Relaxed structures from a DFT study of interstitial Ni at the threading screw (c-type) dislocation in GaN (P63mc)

They can include metastable forms and reference structures, such as a clean host or a free molecule. Learned potentials proposed many of the starting structures, and made any amorphous part.

The defect in the dipole's cell (Ga336N336Ni, charge +1, net moment 1 μB), relaxed in r2SCAN:
673
Lattice="17.5781 -19.2567 2.5678 20.6375 19.2567 -2.5087 0 0 10.3674" pbc="T T T"
N 16.969 10.531 -1.354
N 15.385 13.295 -1.418
N 20.144 10.547 -1.251
N 23.316 10.562 -1.303
N 24.899 13.33 -1.291
N 18.555 13.305 -1.204
N 21.728 13.321 -1.167
N 20.129 16.078 -0.956
N 23.3 16.092 -0.993
Ga 13.749 8.693 -0.933
Ga 26.519 8.736 -0.872
Ga 15.347 11.444 -0.821
Ga 15.342 5.947 -0.669
Ga 24.914 5.994 -0.665
Ga 16.94 8.698 -0.696
Ga 23.326 8.73 -0.663
Ga 24.925 11.48 -0.728
Ga 20.134 8.714 -0.603
Ga 18.539 11.451 -0.631
Ga 21.733 11.468 -0.601
Ga 16.944 14.194 -0.594
Ga 18.537 5.961 -0.516
Ga 21.727 5.978 -0.512
Ga 20.135 14.206 -0.47
Ga 23.326 14.221 -0.511
N 4.249 3.241 -0.25
Ga 16.948 3.212 -0.334
Ga 20.136 3.224 -0.283
Ga 23.315 3.243 -0.344
Ga 18.536 16.949 -0.254
Ga 21.717 16.962 -0.228
Ga 12.196 0.462 0.015
Ga 15.38 0.467 -0.014
Ga 18.56 0.47 -0.003
Ga 21.728 0.481 0.004
Ga 24.874 0.507 -0.026
N 7.496 3.23 0.054
N 32.776 3.225 0.092
N 9.264 0.39 0.231
Ga 2.636 2.288 0.234
Ga 23.369 -2.27 0.369
Ga 5.83 2.287 0.351
Ga 34.445 2.26 0.424
Ga 13.822 -2.282 0.48
N 9.053 5.948 0.493
N 31.224 5.977 0.532
Ga 26.549 -2.253 0.597
Ni 30.35 0.217 0.736
N 10.619 8.702 0.68
Ga 24.969 -5.029 0.764
N 8.948 -3.144 0.778
N 10.739 3.213 0.799
N 29.503 3.282 0.758
N 29.655 8.74 0.763
N 7.432 -5.923 0.925
Ga 12.243 -5.019 0.913
Ga 10.634 -2.24 0.938
Ga 9.051 2.385 0.867
Ga 7.395 5.03 0.867
Ga 32.885 5.061 0.907
Ga 31.213 2.478 0.959
N 12.221 5.943 0.96
N 28.033 6.002 0.963
N 13.791 8.696 1.022
N 31.385 -3.172 1.1
Ga 8.986 7.775 1.138
N 26.475 8.748 1.082
N 15.388 11.442 1.132
Ga 10.651 -7.764 1.156
Ga 28.139 -5.034 1.159
N 24.896 11.503 1.227
N 5.817 -3.163 1.316
N 15.369 5.919 1.287
N 24.883 5.974 1.289
N 16.961 8.687 1.258
N 20.135 8.706 1.349
N 23.306 8.728 1.29
N 18.554 11.458 1.321
Ga 29.738 -7.801 1.422
Ga 9.064 -4.98 1.368
N 13.797 3.136 1.429
N 26.434 3.216 1.354
Ga 10.583 5.022 1.382
Ga 29.674 5.107 1.389
N 18.546 5.934 1.438
N 21.72 5.952 1.441
N 21.724 11.481 1.352
N 16.982 14.213 1.358
N 23.31 14.255 1.443
Ga 7.478 -7.765 1.509
N 34.538 -3.183 1.494
Ga 29.708 -2.285 1.475
Ga 12.163 7.783 1.522
N 20.141 14.234 1.483
Ga 31.332 -5.051 1.645
N 16.965 3.166 1.622
N 23.306 3.193 1.612
Ga 28.101 7.838 1.574
Ga 13.755 10.532 1.626
N 7.166 -0.371 1.661
N 27.966 0.406 1.734
N 20.14 3.182 1.672
Ga 26.519 10.582 1.727
N 18.557 16.992 1.699
N 21.719 17.002 1.726
Ga 5.879 -5.028 1.787
N 4.173 -0.391 1.805
N 33.004 -0.379 1.845
Ga 26.5 5.092 1.842
Ga 15.345 7.78 1.826
Ga 15.367 13.256 1.813
Ga 7.401 -2.251 1.888
N 1.045 -0.411 1.853
N 36.121 -0.414 1.914
N 15.407 0.395 1.942
N 24.901 0.425 1.936
Ga 28.04 2.365 1.891
Ga 13.749 5.025 1.857
Ga 24.92 7.828 1.859
Ga 16.949 10.525 1.876
Ga 23.331 10.566 1.928
Ga 24.93 13.324 1.938
N 29.206 -0.206 2.039
N 12.248 0.289 1.97
N 18.575 0.419 1.953
N 21.743 0.428 1.96
Ga 12.227 2.219 2.046
Ga 18.54 7.79 1.988
Ga 21.732 7.808 2
Ga 20.141 10.544 1.98
Ga 18.55 13.277 2.024
Ga 32.932 -2.3 2.125
Ga 16.944 5.041 2.088
Ga 23.321 5.069 2.087
Ga 21.737 13.302 2.063
Ga 4.256 -2.279 2.187
N 2.625 2.352 2.19
Ga 20.135 5.053 2.157
Ga 23.328 16.058 2.235
N 15.383 -16.033 2.338
N 18.608 -16.023 2.26
N 17.011 -2.337 2.273
N 20.199 -2.328 2.252
N 23.396 -2.326 2.327
Ga 8.807 0.345 2.306
Ga 15.375 2.287 2.31
Ga 24.895 2.324 2.284
N 5.808 2.381 2.3
Ga 20.138 16.037 2.272
N 13.834 -2.361 2.431
Ga 18.552 2.3 2.39
Ga 21.729 2.311 2.39
N 34.451 2.357 2.388
N 17.001 -13.29 2.52
N 20.212 -13.286 2.514
N 18.61 -5.072 2.48
N 21.806 -5.068 2.523
N 18.608 -10.55 2.612
N 17.011 -7.811 2.634
N 20.211 -7.81 2.613
N 15.417 -5.08 2.585
N 26.613 -2.343 2.57
Ga 2.618 0.463 2.591
Ga 5.725 0.475 2.583
N 13.797 -13.28 2.691
N 23.426 -13.291 2.687
N 15.407 -10.548 2.7
N 21.815 -10.549 2.68
N 23.41 -7.807 2.744
N 25.001 -5.062 2.719
Ga 13.841 -0.458 2.748
Ga 16.995 -0.454 2.694
Ga 20.159 -0.448 2.694
Ga 23.318 -0.437 2.716
Ga 34.579 0.446 2.7
Ga 37.695 0.453 2.673
Ga 31.628 0.681 2.745
Ga 17.018 -16.975 2.814
N 13.813 -7.813 2.806
Ga 26.433 -0.447 2.755
N 8.967 2.271 2.823
N 7.424 5.06 2.82
N 25.016 -10.554 2.906
N 12.202 -10.532 2.937
N 12.232 -5.089 2.865
N 10.678 -2.42 2.898
N 31.272 2.573 2.885
N 32.875 5.138 2.861
N 26.601 -7.802 3.018
Ga 18.607 -3.203 2.972
Ga 21.786 -3.197 3.003
Ga 4.209 3.213 2.976
Ga 18.611 -14.221 3.069
Ga 21.796 -14.221 3.147
N 10.61 -7.766 3.112
N 28.197 -5.056 3.116
Ga 15.439 -3.209 3.065
Ga 10.717 -0.534 3.104
N 9.032 7.765 3.096
Ga 15.423 -14.225 3.154
Ga 20.203 -11.467 3.242
Ga 17.025 -5.959 3.204
Ga 20.202 -5.956 3.176
Ga 24.973 -3.187 3.167
Ga 17.019 -11.469 3.251
Ga 18.613 -8.713 3.259
Ga 21.794 -8.712 3.317
Ga 23.381 -5.953 3.297
N 9.011 -4.988 3.329
Ga 7.381 3.179 3.267
Ga 32.96 3.296 3.343
N 10.628 4.97 3.343
N 29.63 5.083 3.339
Ga 13.836 -11.453 3.415
Ga 23.384 -11.471 3.397
Ga 15.433 -8.713 3.353
N 29.784 -7.799 3.378
Ga 13.853 -5.969 3.39
Ga 12.301 -3.237 3.365
N 29.915 -2.429 3.412
Ga 24.972 -8.717 3.525
N 7.433 -7.748 3.466
N 12.205 7.75 3.48
N 28.064 7.817 3.53
Ga 12.241 -8.694 3.588
Ga 26.551 -5.957 3.582
N 31.409 -5.077 3.595
N 13.792 10.524 3.581
Ga 10.652 -11.444 3.719
Ga 10.656 -5.926 3.735
N 5.846 -4.977 3.745
Ga 28.175 -3.221 3.661
Ga 8.981 5.923 3.718
N 26.487 10.575 3.682
Ga 28.149 -8.719 3.85
N 7.43 -2.169 3.847
N 27.988 2.297 3.827
N 13.796 4.984 3.815
N 26.463 5.058 3.797
Ga 31.3 5.978 3.757
N 15.378 7.761 3.781
N 24.895 7.81 3.813
N 16.968 10.531 3.829
N 15.383 13.294 3.765
Ga 9.064 -8.681 3.919
Ga 29.655 3.26 3.95
N 18.554 7.777 3.941
Ga 10.572 8.693 3.908
N 20.144 10.547 3.932
N 23.315 10.565 3.882
N 24.898 13.333 3.894
Ga 29.747 -5.971 4.002
Ga 9.081 -3.16 3.982
Ga 29.758 -0.64 4.046
N 12.242 2.176 3.991
Ga 10.565 3.136 3.993
N 16.966 5.01 4.042
N 23.305 5.041 4.041
N 21.727 7.794 3.952
Ga 29.702 8.738 3.99
N 18.556 13.302 3.977
N 21.727 13.322 4.017
N 33.003 -2.285 4.066
N 4.258 -2.231 4.143
N 20.139 5.026 4.111
Ga 7.479 -5.922 4.153
N 24.877 2.286 4.236
Ga 12.154 5.928 4.188
Ga 28.099 6.002 4.199
N 20.125 16.079 4.227
N 23.297 16.094 4.191
Ga 31.387 -3.294 4.339
N 15.381 2.246 4.263
N 18.556 2.264 4.344
N 21.725 2.275 4.344
Ga 13.749 8.693 4.251
Ga 26.515 8.744 4.313
Ga 15.347 11.444 4.362
Ga 5.9 -3.172 4.541
N 2.652 0.503 4.543
N 5.852 0.537 4.515
Ga 15.342 5.947 4.515
Ga 24.912 5.998 4.521
Ga 16.94 8.698 4.487
Ga 23.325 8.732 4.521
Ga 24.923 11.483 4.457
N 16.973 -0.491 4.648
N 20.151 -0.484 4.648
N 31.341 0.368 4.611
N 34.521 0.485 4.648
N 37.687 0.493 4.626
Ga 26.496 3.271 4.587
Ga 20.134 8.714 4.58
Ga 18.54 11.45 4.552
Ga 21.732 11.469 4.583
Ga 16.945 14.189 4.587
Ga 34.541 -3.25 4.718
N 13.774 -0.508 4.704
N 23.307 -0.48 4.67
N 26.399 -0.476 4.701
Ga 13.741 3.198 4.652
Ga 18.537 5.962 4.668
Ga 21.727 5.979 4.672
Ga 20.133 14.206 4.714
Ga 23.325 14.223 4.673
N 17.015 -16.915 4.771
Ga 16.949 3.212 4.85
Ga 23.315 3.247 4.841
N 18.595 -3.227 4.927
Ga 7.509 -0.402 4.901
Ga 27.999 0.534 4.888
N 4.252 3.24 4.933
Ga 20.136 3.225 4.901
Ga 18.529 16.944 4.932
N 18.609 -14.173 5.023
N 15.39 -3.231 5.021
N 21.797 -3.226 4.959
Ga 4.265 -0.449 5.04
Ga 21.713 16.962 4.956
N 15.413 -14.172 5.11
N 21.804 -14.167 5.1
N 20.208 -5.966 5.13
N 25.004 -3.225 5.127
Ga 1.072 -0.464 5.084
Ga 32.94 -0.544 5.053
Ga 36.112 -0.485 5.149
N 10.464 -0.404 5.085
N 17.009 -11.438 5.204
N 20.209 -11.438 5.195
N 18.609 -8.703 5.212
N 17.004 -5.964 5.158
Ga 12.196 0.463 5.199
Ga 15.38 0.468 5.17
Ga 18.559 0.471 5.182
Ga 21.725 0.483 5.191
Ga 24.863 0.517 5.171
N 7.497 3.229 5.238
N 15.408 -8.695 5.306
N 21.812 -8.707 5.271
N 13.795 -5.958 5.345
N 23.412 -5.969 5.253
N 12.165 -3.203 5.328
N 32.864 3.246 5.286
N 23.41 -11.451 5.35
N 13.815 -11.417 5.368
N 9.264 0.389 5.415
Ga 2.641 2.288 5.419
Ga 18.615 -16.047 5.487
N 12.2 -8.691 5.544
N 25.012 -8.723 5.48
N 26.61 -5.968 5.539
Ga 17.002 -2.283 5.503
Ga 20.186 -2.28 5.48
Ga 5.832 2.286 5.535
Ga 15.442 -16.05 5.557
N 28.236 -3.189 5.615
Ga 23.369 -2.269 5.551
Ga 34.495 2.255 5.617
Ga 17.026 -13.295 5.749
Ga 20.201 -13.294 5.744
N 10.611 -11.443 5.675
N 10.59 -5.929 5.694
Ga 18.608 -5.034 5.711
Ga 13.823 -2.28 5.664
N 9.053 5.946 5.677
N 31.245 5.97 5.716
Ga 18.613 -10.541 5.842
N 28.198 -8.731 5.807
Ga 20.204 -7.788 5.843
Ga 15.425 -5.034 5.816
Ga 21.791 -5.033 5.752
Ga 26.547 -2.26 5.77
Ga 13.865 -13.26 5.922
Ga 23.38 -13.304 5.914
Ga 15.437 -10.529 5.932
Ga 21.794 -10.545 5.91
N 9.02 -8.688 5.875
Ga 17.022 -7.784 5.865
Ga 24.969 -5.03 5.949
Ga 31.293 2.35 5.928
N 29.598 3.226 5.898
N 10.619 8.696 5.864
N 29.661 8.734 5.947
Ga 13.836 -7.781 6.037
Ga 23.386 -7.793 5.973
N 29.792 -5.96 5.959
N 8.947 -3.142 5.962
N 10.74 3.211 5.984
Ga 24.978 -10.561 6.134
N 7.431 -5.919 6.109
Ga 12.243 -5.016 6.097
Ga 10.634 -2.239 6.122
Ga 9.052 2.383 6.051
Ga 7.395 5.029 6.051
Ga 32.901 5.054 6.108
N 12.222 5.94 6.144
Ga 12.246 -10.526 6.165
Ga 26.562 -7.798 6.244
N 28.07 5.971 6.154
N 13.792 8.69 6.206
Ga 10.652 -7.759 6.34
Ga 28.139 -5.032 6.333
N 31.383 -3.175 6.274
Ga 8.985 7.772 6.322
N 26.486 8.735 6.268
N 15.392 11.43 6.315
N 16.965 8.681 6.441
N 24.901 11.498 6.411
N 5.816 -3.161 6.5
N 26.507 3.172 6.545
N 15.371 5.916 6.471
N 24.905 5.955 6.475
N 20.141 8.7 6.533
N 23.315 8.72 6.474
N 18.56 11.449 6.504
N 21.729 11.477 6.536
N 16.994 14.19 6.539
Ga 29.739 -7.8 6.606
Ga 9.064 -4.978 6.552
Ga 29.706 -2.282 6.641
N 13.799 3.135 6.613
Ga 10.583 5.02 6.565
Ga 29.716 5.047 6.558
N 18.551 5.93 6.622
N 21.73 5.945 6.626
N 23.313 14.253 6.627
Ga 7.477 -7.76 6.694
N 34.539 -3.191 6.671
Ga 12.163 7.78 6.706
N 20.145 14.231 6.667
Ga 31.329 -5.048 6.83
N 7.164 -0.37 6.845
N 16.97 3.164 6.806
N 23.332 3.183 6.797
Ga 28.115 7.818 6.756
Ga 13.757 10.526 6.809
N 28.219 0.365 6.858
N 20.151 3.178 6.857
Ga 26.524 10.573 6.91
N 18.561 16.985 6.886
N 21.722 17.002 6.91
Ga 5.878 -5.026 6.971
N 1.032 -0.411 7.038
N 4.168 -0.39 6.989
N 32.915 -0.41 7.002
Ga 28.143 2.304 7.05
Ga 13.75 5.024 7.042
Ga 26.528 5.062 7.02
Ga 15.346 7.777 7.01
Ga 24.929 7.815 7.042
Ga 15.375 13.241 6.995
Ga 7.399 -2.25 7.073
N 36.082 -0.419 7.105
N 15.41 0.394 7.126
N 18.583 0.418 7.137
N 21.765 0.425 7.146
N 24.959 0.414 7.128
Ga 16.953 10.518 7.059
Ga 23.336 10.56 7.111
Ga 24.933 13.321 7.122
N 29.498 -0.324 7.175
N 12.249 0.289 7.154
Ga 12.228 2.218 7.231
Ga 18.544 7.786 7.172
Ga 21.738 7.802 7.184
Ga 20.146 10.538 7.164
Ga 18.559 13.265 7.209
Ga 21.741 13.298 7.247
Ga 32.926 -2.329 7.295
Ga 16.947 5.039 7.272
Ga 20.141 5.05 7.341
Ga 23.334 5.061 7.271
N 18.617 -16.021 7.443
Ga 4.254 -2.278 7.371
N 20.202 -2.327 7.436
N 2.621 2.352 7.375
Ga 23.331 16.056 7.418
N 15.409 -16.026 7.515
N 17.013 -2.337 7.457
N 23.401 -2.327 7.509
Ga 8.806 0.345 7.491
Ga 15.377 2.287 7.494
Ga 24.933 2.315 7.466
N 5.807 2.381 7.484
Ga 20.143 16.034 7.456
N 13.835 -2.361 7.615
Ga 18.558 2.299 7.573
Ga 21.744 2.308 7.574
N 34.447 2.333 7.575
N 17.007 -13.287 7.704
N 20.214 -13.285 7.698
N 18.611 -5.071 7.664
N 21.805 -5.067 7.706
N 26.627 -2.36 7.745
N 18.61 -10.548 7.796
N 17.012 -7.81 7.818
N 20.211 -7.809 7.797
N 15.418 -5.079 7.769
Ga 2.61 0.462 7.774
Ga 5.721 0.476 7.767
Ga 31.37 0.456 7.758
N 13.808 -13.275 7.879
N 23.426 -13.293 7.87
N 15.41 -10.545 7.886
N 21.815 -10.55 7.864
N 23.409 -7.808 7.928
N 24.998 -5.063 7.904
Ga 13.843 -0.459 7.932
Ga 16.999 -0.454 7.877
Ga 20.171 -0.447 7.878
Ga 23.35 -0.439 7.901
Ga 26.541 -0.448 7.896
Ga 34.503 0.429 7.867
Ga 37.671 0.451 7.853
N 31.241 2.349 7.914
Ga 17.031 -16.975 7.999
N 13.814 -7.813 7.99
N 12.232 -5.089 8.049
N 8.966 2.272 8.007
N 7.423 5.06 8.004
N 25.013 -10.562 8.089
N 12.205 -10.532 8.122
N 10.679 -2.421 8.082
N 32.849 5.059 8.06
N 26.592 -7.823 8.199
Ga 15.44 -3.209 8.249
Ga 18.609 -3.202 8.156
Ga 21.789 -3.196 8.186
Ga 4.206 3.213 8.16
Ga 15.432 -14.223 8.34
Ga 18.615 -14.22 8.254
Ga 21.796 -14.222 8.331
N 10.611 -7.768 8.297
N 28.175 -5.118 8.29
Ga 24.976 -3.183 8.35
Ga 10.717 -0.534 8.288
N 9.031 7.764 8.28
Ga 17.021 -11.468 8.435
Ga 20.203 -11.467 8.426
Ga 18.613 -8.712 8.443
Ga 17.025 -5.959 8.388
Ga 20.202 -5.955 8.36
Ga 15.434 -8.712 8.538
Ga 21.793 -8.712 8.501
Ga 23.378 -5.953 8.481
N 9.011 -4.989 8.513
Ga 12.301 -3.238 8.549
Ga 7.379 3.179 8.451
Ga 32.871 3.175 8.483
N 10.627 4.97 8.527
N 29.643 5.013 8.52
Ga 13.839 -11.453 8.601
Ga 23.382 -11.474 8.581
N 29.784 -7.813 8.562
Ga 13.853 -5.969 8.573
N 29.864 -2.613 8.566
Ga 24.965 -8.727 8.709
N 7.435 -7.752 8.65
N 12.204 7.75 8.664
N 28.072 7.797 8.711
Ga 12.242 -8.695 8.772
Ga 26.533 -5.986 8.767
N 31.417 -5.106 8.78
Ga 28.129 -3.308 8.849
N 13.792 10.524 8.765
Ga 10.656 -11.452 8.901
Ga 10.656 -5.928 8.918
N 5.847 -4.978 8.929
Ga 8.98 5.922 8.901
Ga 31.293 5.951 8.939
N 26.49 10.567 8.865
Ga 28.147 -8.726 9.033
N 7.431 -2.169 9.031
N 27.98 2.257 9.015
N 13.796 4.984 8.999
N 26.465 5.043 8.974
N 15.377 7.761 8.965
N 24.898 7.804 8.995
Ga 9.066 -8.686 9.103
Ga 29.629 -0.845 9.108
N 18.554 7.777 9.124
N 21.728 7.792 9.136
Ga 10.572 8.693 9.091
Ga 29.747 -5.987 9.183
Ga 9.082 -3.161 9.166
N 33.028 -2.348 9.237
N 12.241 2.176 9.175
Ga 10.564 3.136 9.176
Ga 29.657 3.195 9.154
N 16.966 5.01 9.226
N 23.307 5.037 9.224
Ga 29.703 8.728 9.174
Ga 7.48 -5.925 9.337
N 4.259 -2.231 9.326
N 20.139 5.025 9.294
N 15.381 2.246 9.447
N 24.875 2.278 9.416
Ga 12.153 5.928 9.371
Ga 28.104 5.979 9.376
Ga 31.392 -3.321 9.527
N 18.556 2.263 9.527
N 21.725 2.273 9.527
N 31.355 0.007 9.593
Ga 5.901 -3.173 9.725
N 2.652 0.503 9.726
N 5.852 0.538 9.699
N 16.973 -0.492 9.831
N 20.153 -0.485 9.831
N 34.519 0.48 9.82
N 37.688 0.494 9.805
Ga 13.741 3.198 9.836
Ga 26.488 3.266 9.766
Ga 34.558 -3.281 9.903
N 13.774 -0.509 9.888
N 23.311 -0.484 9.851
N 26.419 -0.485 9.855
N 17.007 -16.918 9.956
N 18.595 -3.228 10.11
N 21.797 -3.226 10.143
Ga 7.509 -0.402 10.084
Ga 27.994 0.557 10.076
N 18.605 -14.175 10.208
N 15.39 -3.232 10.205
Ga 32.995 -0.597 10.221
Ga 4.266 -0.448 10.223
N 15.406 -14.186 10.295
N 21.802 -14.167 10.284
N 17.002 -5.968 10.342
N 20.207 -5.967 10.314
N 25.008 -3.221 10.311
Ga 1.072 -0.463 10.265
Ga 36.116 -0.483 10.324
N 10.464 -0.405 10.268
N 17.005 -11.444 10.388
N 20.207 -11.44 10.379
N 18.607 -8.705 10.396
N 23.412 -5.968 10.437
N 23.409 -11.452 10.534
N 15.403 -8.705 10.491
N 21.811 -8.707 10.455
N 13.794 -5.962 10.53
N 12.165 -3.205 10.512
N 13.804 -11.446 10.555
Ga 15.423 -16.064 10.746
Ga 18.607 -16.05 10.671
N 12.199 -8.701 10.728
N 25.011 -8.724 10.665
N 26.608 -5.971 10.726
Ga 17.002 -2.284 10.686
Ga 20.186 -2.281 10.664
N 28.225 -3.198 10.815
Ga 17.017 -13.302 10.933
Ga 20.198 -13.296 10.927
N 10.609 -11.466 10.858
N 10.591 -5.933 10.878
Ga 18.607 -5.036 10.894
Ga 21.79 -5.034 10.936
Ga 18.609 -10.544 11.026
N 28.196 -8.732 10.991
Ga 17.019 -7.789 11.049
Ga 20.202 -7.79 11.027
Ga 15.424 -5.036 11
Ga 13.841 -13.3 11.103
Ga 23.378 -13.304 11.098
Ga 15.428 -10.543 11.115
Ga 21.793 -10.546 11.094
N 9.021 -8.697 11.059
N 29.79 -5.96 11.143
Ga 13.834 -7.787 11.221
Ga 23.386 -7.793 11.157
Ga 24.977 -10.561 11.318
Ga 12.241 -10.539 11.348
Ga 26.561 -7.799 11.431
